Relaxed structures from a DFT study of interstitial H in amorphous In-Zn oxide (In:Zn = 1:2)

They can include metastable forms and reference structures, such as a clean host or a free molecule. Learned potentials proposed many of the starting structures, and made any amorphous part.

A periodic cell (HIn24O84Zn48, charge -1), relaxed in r2SCAN:
157
Lattice="12.4378 0 0 0 12.4378 0 0 0 12.4378" pbc="T T T"
Zn 4.329 7.625 0.015
O 12.371 2.039 0.129
In 2.197 2.369 0.152
In 11.571 8.301 0.239
In 12.349 12.26 0.211
O 2.005 0.244 0.297
O 10.252 12.107 0.48
O 6.475 0.915 0.672
O 4.561 10.745 0.825
Zn 8.409 1.542 1.022
O 7.658 10.057 1.027
Zn 10.337 5.441 1.181
Zn 6.35 11.513 1.337
Zn 5.859 2.905 1.375
O 8.525 4.682 1.425
O 3.733 3.003 1.483
O 1.645 5.892 1.628
O 9.934 7.458 1.554
Zn 2.928 11.675 1.6
Zn 7.079 5.978 1.698
Zn 1.889 7.941 1.842
Zn 11.755 2.49 1.924
In 3.694 5.28 1.938
O 4.198 7.512 1.998
O 12.412 8.408 2.145
O 5.687 4.773 2.204
O 10.031 1.683 2.27
Zn 4.103 9.47 2.285
O 11.238 4.362 2.439
O 2.216 9.967 2.374
O 12.276 11.95 2.388
Zn 10.259 12.172 2.485
O 7.418 2.425 2.585
In 8.52 8.962 2.577
O 1.147 2.565 2.687
O 7.172 7.438 2.992
Zn 0.376 10.164 2.991
In 9.154 3.523 3.128
O 6.135 12.016 3.224
O 3.062 0.341 3.263
In 0.754 4.816 3.311
Zn 11.115 7.435 3.255
Zn 1.055 0.648 3.389
O 9.23 10.827 3.398
In 3.222 2.522 3.6
Zn 5.372 7.707 3.727
O 2.859 4.68 3.841
Zn 6.496 1.422 3.923
Zn 6.093 4.529 4.13
O 4.749 9.535 4.128
Zn 4.482 11.639 4.095
O 9.587 7.999 4.268
O 5.196 2.791 4.417
O 8.057 4.893 4.431
O 12.265 6.447 4.397
Zn 7.36 11.299 4.532
O 11.961 9.739 4.742
Zn 8.098 6.846 4.832
O 9.925 2.726 4.928
O 5.335 6.175 4.868
O 2.55 7.706 5.02
O 0.468 0.688 5.21
Zn 0.701 8.177 5.203
O 0.309 3.96 5.253
Zn 3.397 5.968 5.331
O 7.689 9.657 5.349
In 9.864 9.862 5.273
Zn 11.741 2.23 5.386
O 7.338 0.586 5.475
Zn 9.178 1.122 5.628
O 2.852 2.075 5.724
In 3.516 9.393 5.902
Zn 12.278 11.411 5.863
O 4.192 11.578 5.963
O 10.183 11.944 5.985
Zn 2.437 0.186 6.109
Zn 8.38 3.931 6.072
O 1.729 10.667 6.129
Zn 4.686 2.944 6.334
In 11.783 5.553 6.322
In 1.651 3.449 6.807
O 6.376 4.253 6.807
O 3.457 4.604 6.83
O 7.685 7.101 6.813
Zn 5.886 6.21 6.863
O 12.436 7.494 6.923
O 9.936 4.9 7.046
H 4.472 7.174 6.957
O 8.464 2.372 7.283
In 7.354 9.233 7.327
O 11.874 2.456 7.351
O 9.786 9.48 7.4
Zn 7.088 0.893 7.491
O 5.113 1.493 7.719
O 5.238 9.66 7.712
O 2.642 8.673 7.798
O 0.751 5.115 7.95
O 12.131 11.552 7.926
O 7.674 11.479 7.991
In 4.685 11.777 7.986
Zn 8.784 6.119 8.143
Zn 11.322 8.472 8.094
In 9.866 11.62 8.061
Zn 1.439 7.044 8.204
In 1.604 10.454 8.271
O 2.629 12.342 8.288
In 10.119 3.15 8.368
Zn 3.866 5.313 8.614
In 0.145 1.031 8.685
O 1.771 2.482 8.725
In 6.649 3.503 8.711
O 5.605 6.45 9.023
In 4.266 8.137 8.964
Zn 3.639 2.056 9.085
O 10.181 7.119 9.086
O 10.294 1.102 9.194
O 8.326 4.555 9.429
O 0.288 9.152 9.366
O 4.663 3.753 9.46
O 7.503 8.917 9.489
O 7.091 1.677 9.579
Zn 0.881 4.019 9.611
O 2.693 6.545 9.624
Zn 9.43 8.796 9.73
Zn 7.056 10.852 9.769
O 11.354 3.911 9.967
O 9.967 10.702 9.966
O 5.276 11.66 10.05
Zn 11.858 10.748 10.197
Zn 11.069 5.895 10.317
O 2.718 10.432 10.325
Zn 8.786 1.074 10.407
Zn 6.587 7.387 10.435
O 0.44 0.012 10.486
Zn 2.461 12.339 10.711
O 5.014 8.56 10.937
O 3.693 1.455 10.982
In 5.839 1.066 11.149
Zn 1.467 9.186 11.101
O 7.763 12.018 11.13
O 1.758 4.008 11.331
Zn 4.767 4.37 11.267
Zn 4.425 10.389 11.339
O 12.371 6.823 11.435
Zn 11.025 2.776 11.482
In 8.122 4.354 11.647
In 1.867 6.055 11.735
O 9.732 8.749 11.694
O 9.156 2.45 11.819
O 9.844 5.601 11.771
O 6.261 3.347 11.868
O 7.102 6.415 12.048
In 9.069 10.723 12.037
O 12.399 10.145 12.06
O 3.951 5.691 12.268
Zn 8.787 7.234 12.297
O 2.352 8.056 12.336

A periodic cell (HIn24O84Zn48, charge -1), relaxed in HSE06:
157
Lattice="12.4378 0 0 0 12.4378 0 0 0 12.4378" pbc="T T T"
Zn 4.307 7.605 0
O 12.378 2.043 0.137
In 2.203 2.372 0.122
In 11.572 8.312 0.233
In 12.366 12.263 0.212
O 2.008 0.263 0.288
O 10.287 12.081 0.469
O 6.464 0.92 0.652
O 4.561 10.744 0.825
Zn 8.386 1.578 1.01
O 7.685 10.08 1.038
Zn 10.32 5.454 1.211
Zn 6.342 11.519 1.343
Zn 5.845 2.929 1.367
O 8.517 4.684 1.436
O 3.699 3.006 1.479
O 1.633 5.88 1.631
O 9.939 7.469 1.557
Zn 2.93 11.684 1.59
Zn 7.063 5.979 1.691
Zn 1.875 7.932 1.822
Zn 11.747 2.497 1.924
In 3.67 5.275 1.93
O 4.186 7.507 1.991
O 12.405 8.41 2.132
O 5.659 4.791 2.208
O 10.01 1.684 2.253
Zn 4.083 9.462 2.277
O 11.233 4.361 2.45
O 2.208 9.97 2.354
O 12.287 11.957 2.383
Zn 10.268 12.171 2.466
O 7.4 2.439 2.577
In 8.524 8.968 2.576
O 1.12 2.571 2.744
O 7.172 7.453 2.983
Zn 0.372 10.164 2.982
In 9.144 3.513 3.128
O 6.132 12.014 3.233
O 3.064 0.345 3.259
In 0.745 4.81 3.32
Zn 11.121 7.456 3.269
Zn 1.058 0.648 3.405
O 9.237 10.826 3.4
In 3.205 2.527 3.6
Zn 5.365 7.705 3.713
O 2.85 4.681 3.83
Zn 6.486 1.426 3.915
Zn 6.083 4.536 4.128
O 4.716 9.527 4.127
Zn 4.479 11.632 4.104
O 9.576 8.014 4.259
O 5.179 2.793 4.405
O 8.054 4.884 4.431
O 12.254 6.435 4.406
Zn 7.391 11.323 4.529
O 11.953 9.728 4.736
Zn 8.096 6.844 4.82
O 9.93 2.717 4.913
O 5.343 6.191 4.883
O 2.545 7.699 5.057
O 0.465 0.678 5.223
Zn 0.691 8.164 5.221
O 0.322 3.966 5.27
Zn 3.407 5.955 5.333
In 9.861 9.863 5.274
Zn 11.754 2.24 5.391
O 7.701 9.683 5.368
O 7.348 0.61 5.465
Zn 9.187 1.125 5.647
O 2.844 2.063 5.714
In 3.488 9.399 5.893
Zn 12.269 11.405 5.871
O 4.173 11.549 5.973
O 10.182 11.935 5.997
Zn 2.429 0.176 6.122
Zn 8.395 3.928 6.075
O 1.71 10.648 6.141
Zn 4.689 2.921 6.327
In 11.803 5.541 6.335
In 1.665 3.435 6.804
O 6.394 4.232 6.819
O 3.464 4.567 6.818
O 7.692 7.108 6.811
Zn 5.912 6.195 6.867
O 0.003 7.473 6.938
H 4.399 7.06 7.037
O 9.956 4.9 7.051
O 8.484 2.372 7.293
In 7.364 9.236 7.328
O 11.869 2.454 7.36
O 9.8 9.48 7.395
Zn 7.086 0.904 7.484
O 5.106 1.453 7.709
O 5.261 9.646 7.715
O 2.669 8.694 7.81
O 0.776 5.101 7.937
O 12.133 11.557 7.938
O 7.69 11.494 7.985
In 4.676 11.75 7.988
Zn 8.805 6.125 8.141
Zn 11.33 8.467 8.096
In 9.869 11.61 8.062
Zn 1.467 7.041 8.193
In 1.605 10.451 8.275
O 2.637 12.315 8.288
In 10.128 3.15 8.367
Zn 3.885 5.322 8.583
In 0.122 1.028 8.684
O 1.768 2.455 8.71
In 6.662 3.522 8.726
In 4.289 8.119 8.948
O 5.634 6.451 9.037
Zn 3.651 2.062 9.075
O 10.184 7.131 9.099
O 10.291 1.104 9.19
O 4.676 3.761 9.445
O 8.328 4.562 9.438
O 0.294 9.166 9.36
O 7.509 8.929 9.483
O 7.072 1.696 9.587
Zn 0.879 3.998 9.592
O 2.705 6.538 9.617
Zn 9.427 8.806 9.74
Zn 7.067 10.87 9.753
O 11.352 3.909 9.96
O 9.972 10.705 9.963
O 5.282 11.66 10.044
Zn 11.862 10.756 10.199
Zn 11.062 5.895 10.333
O 2.716 10.45 10.339
Zn 8.776 1.088 10.397
Zn 6.591 7.408 10.445
O 0.431 0.032 10.486
Zn 2.45 12.353 10.692
O 4.999 8.553 10.926
O 3.703 1.461 10.971
In 5.835 1.059 11.139
Zn 1.474 9.196 11.1
O 7.776 12.019 11.126
O 1.743 4.006 11.324
Zn 4.78 4.383 11.251
Zn 4.428 10.383 11.332
Zn 11.029 2.769 11.478
O 12.367 6.824 11.451
In 8.13 4.365 11.652
In 1.856 6.045 11.727
O 9.737 8.766 11.704
O 9.155 2.463 11.81
O 9.847 5.591 11.788
O 6.273 3.379 11.874
In 9.075 10.734 12.035
O 7.12 6.434 12.054
O 12.407 10.145 12.057
O 3.93 5.675 12.266
Zn 8.812 7.234 12.303
O 2.34 8.036 12.322

A periodic cell (HIn24O84Zn48, charge -1), relaxed in r2SCAN:
157
Lattice="12.4378 0 0 0 12.4378 0 0 0 12.4378" pbc="T T T"
O 0.059 1.977 0.063
In 2.362 2.312 0.131
In 11.542 8.107 0.15
In 12.431 12.207 0.094
O 2.116 0.182 0.195
Zn 4.383 7.831 0.334
O 2.342 7.921 0.325
O 10.357 11.985 0.361
O 6.488 0.805 0.663
O 7.705 9.99 0.946
O 4.625 10.712 0.858
Zn 8.304 1.503 0.996
Zn 10.415 5.295 1
Zn 6.379 11.412 1.344
O 8.581 4.624 1.373
Zn 5.884 2.975 1.526
O 1.622 5.538 1.539
O 9.824 7.286 1.486
O 3.795 2.973 1.572
Zn 3.201 11.776 1.565
Zn 11.763 2.28 1.853
In 3.784 5.285 1.97
O 2.042 10.187 1.984
Zn 1.533 7.41 2.096
O 9.983 1.6 2.172
O 12.216 8.273 2.15
O 11.272 4.193 2.284
Zn 7.354 5.716 2.312
O 4.29 7.492 2.258
O 12.248 12.018 2.285
Zn 10.225 12.103 2.337
In 8.582 8.889 2.448
O 5.709 4.766 2.541
O 7.417 2.389 2.632
O 1.134 2.448 2.729
Zn 0.217 10.137 2.72
Zn 3.228 9.047 2.934
In 9.205 3.441 3.063
O 7.209 7.456 3.129
In 0.771 4.522 3.189
Zn 11.032 7.119 3.222
O 6.055 12.01 3.215
O 3.088 0.363 3.261
Zn 1.116 0.5 3.34
O 9.154 10.826 3.29
In 3.218 2.522 3.675
O 2.863 4.678 3.814
Zn 5.465 7.836 3.813
Zn 6.425 1.431 3.949
O 2.041 7.738 4.033
Zn 4.449 11.658 4.145
O 9.634 8.061 4.187
O 8.011 4.972 4.343
O 4.519 9.555 4.317
Zn 7.406 11.286 4.365
Zn 5.894 4.593 4.535
O 11.859 9.973 4.52
O 5.13 2.74 4.601
O 10.078 2.748 4.834
Zn 8.17 6.96 4.902
Zn 3.09 6.281 4.967
O 0.589 0.689 5.195
O 0.261 4.179 5.232
O 5.051 6.427 5.154
Zn 0.747 8.658 5.2
In 9.817 9.927 5.17
O 7.478 0.55 5.314
O 7.6 9.647 5.284
Zn 11.924 2.318 5.371
Zn 9.292 1.159 5.498
In 11.228 5.718 5.455
Zn 12.209 11.492 5.731
O 2.619 2.377 5.794
O 10.179 11.955 5.933
Zn 8.348 3.969 5.982
O 1.651 10.275 5.976
O 3.994 11.864 6.011
Zn 2.335 0.499 6.211
In 3.707 9.68 6.209
H 1.227 6.464 6.394
O 12.26 7.375 6.362
Zn 4.438 2.839 6.497
O 2.077 6.001 6.583
O 6.38 4.379 6.696
O 7.714 7.168 6.815
O 9.893 4.916 6.871
Zn 5.921 6.306 6.922
In 1.444 3.886 7.092
O 8.459 2.386 7.155
Zn 7.22 0.8 7.255
O 11.936 2.536 7.31
In 7.367 9.328 7.296
O 9.771 9.45 7.26
O 5.41 1.546 7.639
Zn 11.224 8.2 7.74
O 12.171 11.592 7.746
O 3.457 4.01 7.795
O 2.707 8.633 7.778
O 5.204 9.916 7.763
O 7.78 11.491 7.945
In 9.967 11.525 8.037
Zn 8.805 6.059 8.084
In 1.433 10.348 8.111
In 4.648 12.055 8.066
In 10.126 3.171 8.26
O 2.537 12.159 8.322
In 6.647 3.367 8.531
Zn 1.319 7.08 8.536
O 0.419 5.352 8.646
In 0.068 1.007 8.729
O 5.333 6.982 8.652
O 1.579 2.432 8.941
Zn 3.986 5.526 8.867
O 10.184 7.067 8.996
O 0.209 8.872 8.987
O 10.302 1.036 9.056
O 8.386 4.441 9.231
In 3.947 8.536 9.415
O 7.537 9.004 9.409
Zn 3.418 2.929 9.555
O 7.181 1.765 9.703
Zn 9.475 8.719 9.662
Zn 7.065 10.946 9.706
O 5.096 4.129 9.773
Zn 0.734 3.908 9.925
O 2.782 6.745 9.851
O 10.165 10.55 9.912
O 11.23 3.67 10.015
Zn 11.243 5.799 10.108
O 5.313 11.791 10.069
Zn 6.538 7.496 10.185
Zn 12.053 10.307 10.24
Zn 8.853 1.007 10.348
O 0.469 12.165 10.403
Zn 2.52 12.311 10.52
O 2.837 10.256 10.587
O 3.716 1.532 10.91
O 7.887 11.953 11.081
In 5.845 1.257 11.192
O 5.144 8.602 11.154
O 2.089 3.975 11.293
In 8.234 4.221 11.435
Zn 4.677 10.542 11.429
Zn 5.413 4.89 11.508
O 7.101 6.208 11.499
O 12.42 6.604 11.496
Zn 11.007 2.6 11.55
O 9.896 5.524 11.615
O 9.695 8.592 11.645
O 9.163 2.333 11.83
In 2.008 6.062 11.753
In 9.144 10.613 11.939
O 6.395 3.335 12.098
O 0.018 9.983 12.137
Zn 8.694 7.031 12.197
Zn 1.963 9.713 12.305
O 4.102 5.855 12.408

A periodic cell (HIn24O84Zn48, charge -1), relaxed in HSE06:
157
Lattice="12.4378 0 0 0 12.4378 0 0 0 12.4378" pbc="T T T"
O 0.046 1.966 0.055
In 2.371 2.305 0.108
In 11.525 8.112 0.144
In 12.433 12.206 0.084
O 2.109 0.194 0.187
Zn 4.363 7.799 0.345
O 2.33 7.894 0.326
O 10.373 11.969 0.346
O 6.499 0.809 0.638
O 4.633 10.737 0.859
Zn 8.297 1.539 0.979
Zn 10.386 5.314 1.035
O 7.732 10.009 0.962
O 8.577 4.622 1.408
Zn 6.38 11.426 1.354
Zn 5.886 3.001 1.516
O 9.808 7.304 1.484
O 3.776 2.967 1.566
O 1.608 5.524 1.552
Zn 3.193 11.781 1.556
Zn 11.755 2.299 1.835
In 3.768 5.273 1.965
O 2.049 10.178 1.989
Zn 1.511 7.395 2.094
O 12.203 8.272 2.13
O 9.973 1.605 2.153
O 11.274 4.199 2.292
O 4.271 7.474 2.267
O 12.257 12.007 2.268
Zn 10.236 12.111 2.315
Zn 7.349 5.708 2.351
O 5.688 4.773 2.535
In 8.577 8.902 2.461
O 7.41 2.401 2.628
Zn 0.215 10.128 2.716
O 1.114 2.45 2.754
Zn 3.217 9.034 2.961
In 9.203 3.428 3.071
O 7.207 7.471 3.133
In 0.764 4.51 3.196
Zn 11.023 7.138 3.232
O 6.06 12.016 3.231
O 3.088 0.37 3.258
Zn 1.112 0.506 3.322
O 9.176 10.832 3.288
In 3.215 2.526 3.666
O 2.855 4.671 3.798
Zn 5.454 7.825 3.808
Zn 6.43 1.44 3.951
O 2.026 7.724 4.021
Zn 4.448 11.652 4.142
O 9.623 8.081 4.183
O 4.51 9.548 4.332
O 7.996 4.971 4.355
Zn 7.442 11.319 4.364
Zn 5.882 4.596 4.535
O 11.873 9.964 4.531
O 5.119 2.745 4.597
O 10.094 2.736 4.817
Zn 8.169 6.973 4.908
Zn 3.089 6.272 4.951
O 0.589 0.678 5.18
O 0.277 4.19 5.243
O 5.051 6.42 5.157
Zn 0.758 8.646 5.216
In 9.829 9.934 5.165
O 7.492 0.578 5.316
O 7.634 9.679 5.285
Zn 11.942 2.328 5.373
Zn 9.308 1.165 5.524
In 11.251 5.719 5.465
Zn 12.208 11.491 5.732
O 2.614 2.385 5.778
O 10.191 11.953 5.944
Zn 8.343 3.986 6.003
O 1.681 10.248 5.98
O 3.978 11.882 6.006
Zn 2.339 0.502 6.147
In 3.746 9.704 6.232
H 1.256 6.46 6.398
O 12.285 7.36 6.392
Zn 4.432 2.818 6.495
O 2.106 6.008 6.585
O 6.386 4.384 6.727
O 7.707 7.183 6.822
O 9.907 4.918 6.869
Zn 5.921 6.319 6.931
In 1.445 3.89 7.093
O 8.486 2.392 7.161
O 9.791 9.457 7.248
Zn 7.233 0.816 7.259
O 11.945 2.526 7.314
In 7.384 9.36 7.281
O 5.411 1.533 7.639
Zn 11.227 8.209 7.741
O 5.285 9.989 7.683
O 12.192 11.594 7.746
O 3.441 3.983 7.8
O 2.768 8.681 7.809
O 7.824 11.514 7.946
In 9.987 11.521 8.041
Zn 8.82 6.064 8.077
In 1.446 10.347 8.088
In 4.656 12.052 8.061
In 10.144 3.175 8.25
O 2.571 12.114 8.368
In 6.644 3.38 8.549
Zn 1.283 7.062 8.529
O 0.436 5.309 8.608
In 0.063 0.997 8.731
O 5.279 6.989 8.656
Zn 3.962 5.512 8.861
O 1.57 2.4 8.953
O 10.191 7.073 9
O 0.237 8.877 8.97
O 10.316 1.039 9.06
O 8.381 4.442 9.23
O 7.535 9.006 9.386
Zn 3.421 2.896 9.538
In 3.857 8.483 9.511
O 7.161 1.769 9.699
Zn 9.461 8.724 9.66
Zn 7.066 10.955 9.681
O 5.085 4.129 9.769
Zn 0.73 3.89 9.91
O 2.727 6.708 9.861
O 10.182 10.54 9.9
O 11.217 3.689 10.007
Zn 11.213 5.794 10.132
O 5.314 11.787 10.069
Zn 6.513 7.511 10.155
Zn 12.065 10.3 10.238
Zn 8.84 1.011 10.332
O 0.466 12.158 10.403
Zn 2.517 12.286 10.508
O 2.841 10.224 10.639
O 3.729 1.532 10.916
O 7.905 11.937 11.061
In 5.844 1.251 11.186
O 5.127 8.584 11.166
O 2.047 3.968 11.313
In 8.233 4.229 11.422
Zn 4.685 10.534 11.434
Zn 11.003 2.592 11.527
Zn 5.42 4.903 11.499
O 7.099 6.22 11.469
O 12.401 6.605 11.505
O 9.877 5.516 11.638
O 9.688 8.602 11.643
O 9.158 2.347 11.806
In 1.976 6.038 11.776
In 9.148 10.617 11.935
O 6.407 3.35 12.091
O 0.012 9.972 12.135
Zn 8.688 7.036 12.191
Zn 1.95 9.698 12.346
O 4.08 5.83 12.408

A periodic cell (In24O84Zn48), relaxed in r2SCAN:
156
Lattice="12.4378 0 0 0 12.4378 0 0 0 12.4378" pbc="T T T"
In 2.311 2.35 0.041
O 0.013 2.067 0.103
In 11.552 8.163 0.052
In 12.376 12.292 0.104
O 2.055 0.221 0.177
O 2.299 7.901 0.229
Zn 4.351 7.809 0.302
O 10.295 12.018 0.375
O 6.466 0.866 0.66
O 7.591 10.048 0.797
O 4.575 10.741 0.771
Zn 8.342 1.507 0.977
Zn 10.356 5.365 1.076
Zn 6.298 11.47 1.268
O 8.572 4.626 1.42
O 3.745 2.988 1.497
Zn 5.9 2.977 1.504
O 1.623 5.508 1.517
O 9.736 7.414 1.537
Zn 3.149 11.77 1.501
Zn 11.738 2.373 1.9
In 3.792 5.274 1.939
Zn 1.572 7.386 2.022
O 2.059 10.13 1.96
O 12.249 8.232 2.058
O 10.016 1.589 2.216
O 4.345 7.491 2.216
In 8.387 8.947 2.282
O 12.248 11.987 2.287
O 11.263 4.37 2.418
Zn 7.353 5.696 2.391
Zn 10.24 12.066 2.352
O 5.703 4.745 2.54
O 7.445 2.368 2.591
Zn 0.252 10.121 2.679
O 1.072 2.456 2.79
Zn 3.253 9.007 2.918
In 9.198 3.435 3.093
O 3.08 0.335 3.197
In 0.825 4.533 3.206
O 7.348 7.457 3.235
Zn 10.916 7.52 3.158
O 9.273 10.602 3.236
O 6.124 11.893 3.198
Zn 1.099 0.507 3.341
In 3.251 2.488 3.562
O 2.898 4.655 3.804
Zn 5.526 7.822 3.795
Zn 6.497 1.335 3.869
O 2.038 7.645 3.997
Zn 4.465 11.65 4.081
O 8.018 4.917 4.331
O 4.538 9.527 4.28
Zn 7.499 11.18 4.353
O 5.181 2.643 4.493
O 11.895 9.833 4.47
Zn 5.89 4.543 4.555
O 10.074 2.735 4.849
O 10.105 7.473 4.791
Zn 3.142 6.261 4.993
Zn 8.287 6.811 5.013
O 5.139 6.411 5.075
O 7.595 0.473 5.208
O 0.537 0.673 5.184
O 0.277 4.306 5.238
Zn 0.857 8.63 5.21
O 7.751 9.517 5.223
In 9.899 9.679 5.193
Zn 9.412 1.07 5.427
Zn 11.934 2.367 5.381
O 2.643 2.283 5.636
Zn 12.192 11.437 5.687
O 10.184 11.809 5.853
O 3.984 11.882 5.936
Zn 8.365 3.898 5.963
O 1.66 10.303 5.957
Zn 2.289 0.414 6.147
In 3.749 9.701 6.18
Zn 4.535 2.549 6.344
In 11.612 5.62 6.45
O 0.067 7.489 6.597
O 6.436 4.395 6.652
O 2.706 5.838 6.778
In 1.782 3.825 6.902
Zn 5.902 6.321 6.885
O 7.702 7.16 6.877
O 9.801 4.879 6.964
Zn 7.297 0.719 7.139
O 8.416 2.339 7.145
O 11.741 2.464 7.282
In 7.378 9.311 7.267
O 9.814 9.416 7.311
O 5.535 1.42 7.565
O 5.324 9.985 7.579
O 3.707 3.615 7.738
O 2.747 8.688 7.745
O 12.163 11.604 7.715
Zn 11.342 8.354 7.904
O 7.829 11.454 7.911
Zn 1.536 6.904 7.956
In 9.981 11.523 8.007
In 4.666 12.015 8.013
O 0.431 5.16 8.118
In 1.447 10.366 8.121
Zn 8.72 6.051 8.165
In 10.009 3.103 8.316
O 2.559 12.16 8.293
In 6.559 3.355 8.485
Zn 3.939 5.448 8.521
O 5.247 7.003 8.601
In 0.04 1.033 8.656
O 1.56 2.454 8.769
O 10.224 7.044 8.971
O 10.271 1.025 9.11
O 0.222 9.04 9.13
O 8.323 4.433 9.266
O 7.523 9.004 9.402
Zn 3.415 2.892 9.532
In 3.729 8.353 9.509
Zn 9.45 8.719 9.622
Zn 0.682 3.948 9.661
O 5.057 4.225 9.716
O 2.601 6.572 9.676
Zn 7.056 10.953 9.665
O 7.151 1.859 9.76
O 10.12 10.57 9.909
O 11.202 3.813 9.983
O 5.296 11.788 10.028
Zn 6.462 7.495 10.097
Zn 11.059 5.824 10.244
Zn 12.021 10.468 10.261
Zn 8.805 1.041 10.362
O 0.436 12.288 10.404
Zn 2.486 12.316 10.489
O 2.778 10.251 10.561
O 3.68 1.53 10.89
O 1.97 3.957 11.136
O 5.056 8.567 11.107
O 7.822 11.99 11.061
In 5.811 1.25 11.18
Zn 4.642 10.517 11.342
In 8.148 4.223 11.446
Zn 5.358 4.94 11.433
Zn 11.018 2.716 11.521
O 7.041 6.26 11.474
O 12.351 6.551 11.512
O 9.674 8.604 11.626
O 9.789 5.558 11.707
In 1.959 6.018 11.664
O 9.182 2.38 11.835
In 9.12 10.657 11.873
O 6.319 3.384 12.088
Zn 8.609 7.092 12.165
O 12.425 10.061 12.166
Zn 1.93 9.726 12.283
O 4.026 5.844 12.367
